Relaxed structures: In0.1875Al0.125Ga0.6875As0.1875P0.8125/Al0.4375Ga0.5625As0.8125P0.1875 on GaAs(001)

Each layer is strained to the substrate's lattice, and an alloy is one quasirandom cell.

Bulk In0.1875Al0.125Ga0.6875As0.1875P0.8125, strained in its (001) plane (2 Al, 3 As, 11 Ga, 3 In and 13 P atoms), relaxed in r2SCAN+rVV10:
32
Lattice="7.9917 0 0 0 7.9917 0 0 0 10.9502" pbc="T T T"
Ga 3.974 4.03 0.687
Ga 0.01 4.055 0.741
In 3.977 7.97 0.707
Ga 0.022 7.928 0.764
P 5.99 4.009 2.03
P 1.993 4.028 2.052
P 6.076 7.975 2.139
P 1.919 7.97 2.157
Ga 2 2.026 3.381
Al 5.98 2.026 3.384
Ga 1.977 5.973 3.42
Ga 6.022 5.959 3.426
P 3.986 2.083 4.692
P 3.981 5.907 4.672
As 0.001 2 4.806
P 0.026 5.984 4.779
Al 3.932 4.017 6.077
Ga 0.062 4.051 6.139
In 3.98 7.968 6.125
Ga 0.027 7.926 6.182
As 5.987 4.103 7.414
P 1.999 4.015 7.507
P 6.081 7.877 7.53
P 1.924 7.982 7.614
Ga 1.997 2.033 8.872
In 5.986 1.99 8.895
Ga 1.978 5.968 8.91
Ga 6.025 5.994 8.94
P 3.994 5.911 10.195
P 3.89 2.093 10.277
P 0.011 5.986 10.303
As 0.094 1.999 10.387

A superlattice of the two layers (15 Al, 23 As, 29 Ga, 4 In and 25 P atoms), relaxed in r2SCAN:
96
Lattice="7.9917 0 0 0 7.9917 0 0 0 33.1894" pbc="T T T"
Ga 4.001 4.01 0.733
Ga 7.988 4.034 0.674
Ga 0.004 7.944 0.699
In 3.999 7.984 0.715
P 1.973 4.004 2.02
P 6.02 4.006 2.041
P 1.902 7.983 2.11
P 6.097 7.974 2.136
Ga 1.986 2.018 3.371
Al 5.993 2.021 3.387
Ga 1.962 5.973 3.379
Ga 6.036 5.96 3.425
P 3.97 5.907 4.645
P 3.982 2.081 4.677
As 0.004 1.996 4.816
P 0.034 5.986 4.779
Al 3.926 4.019 6.062
Ga 0.066 4.053 6.141
In 3.975 7.964 6.118
Ga 0.031 7.924 6.189
As 5.983 4.104 7.409
P 2.002 4.016 7.509
P 6.079 7.877 7.531
P 1.925 7.982 7.623
Ga 1.996 2.036 8.883
In 5.99 1.995 8.902
Ga 1.976 5.967 8.921
Ga 6.024 5.993 8.944
P 3.993 5.912 10.198
P 3.889 2.094 10.285
P 0.009 5.981 10.324
As 0.095 2.006 10.412
Ga 3.971 4.033 11.641
Ga 0.012 4.059 11.74
Ga 0.021 7.926 11.736
In 3.972 7.968 11.664
P 2.02 4.036 13.042
P 5.962 4.012 13.004
P 1.923 7.962 13.131
P 6.067 7.975 13.098
Al 5.959 2.021 14.347
Ga 2.024 2.019 14.354
Ga 1.998 5.981 14.427
Ga 5.99 5.966 14.397
P 3.991 2.007 15.715
As 7.986 2.031 15.732
P 3.997 5.988 15.733
P 7.986 5.964 15.738
Al 7.986 7.947 17.046
Ga 3.999 7.984 17.042
Al 0.039 4.042 17.123
Al 3.955 4.005 17.07
As 1.993 7.981 18.45
P 2.005 4.013 18.459
As 5.984 4.007 18.464
As 5.997 7.983 18.475
Al 1.996 2.042 19.806
Al 5.994 2.01 19.867
Ga 1.971 5.958 19.854
Ga 6.026 5.983 19.906
As 0.018 2.014 21.247
As 3.977 2.014 21.246
P 0.019 5.976 21.244
As 3.981 5.98 21.265
Ga 3.988 0.002 22.642
Al 0.045 4.039 22.647
Ga 0.011 7.943 22.596
Ga 3.949 3.996 22.693
P 1.988 4.003 24.04
As 6.003 4 24.038
As 1.991 7.985 24.037
As 6.003 7.987 24.036
Ga 1.994 2.04 25.406
Ga 2.002 5.952 25.41
Al 5.998 2.005 25.452
Ga 5.991 5.989 25.458
As 0.015 2.005 26.847
As 0.019 5.985 26.845
As 3.982 2.014 26.86
As 3.979 5.974 26.859
Al 0.017 7.989 28.244
Al 0.048 3.997 28.261
Al 3.948 4.003 28.313
Ga 3.979 7.98 28.26
As 6.023 3.999 29.641
P 1.968 4.002 29.658
As 1.987 7.987 29.692
As 6.005 7.986 29.663
Al 1.979 2.057 31.038
Al 6.012 2.013 31.058
Ga 1.937 5.937 31.066
Ga 6.06 5.977 31.086
As 3.993 2.103 32.41
As 3.995 5.896 32.399
As 0.002 1.991 32.487
P 0.005 5.989 32.487
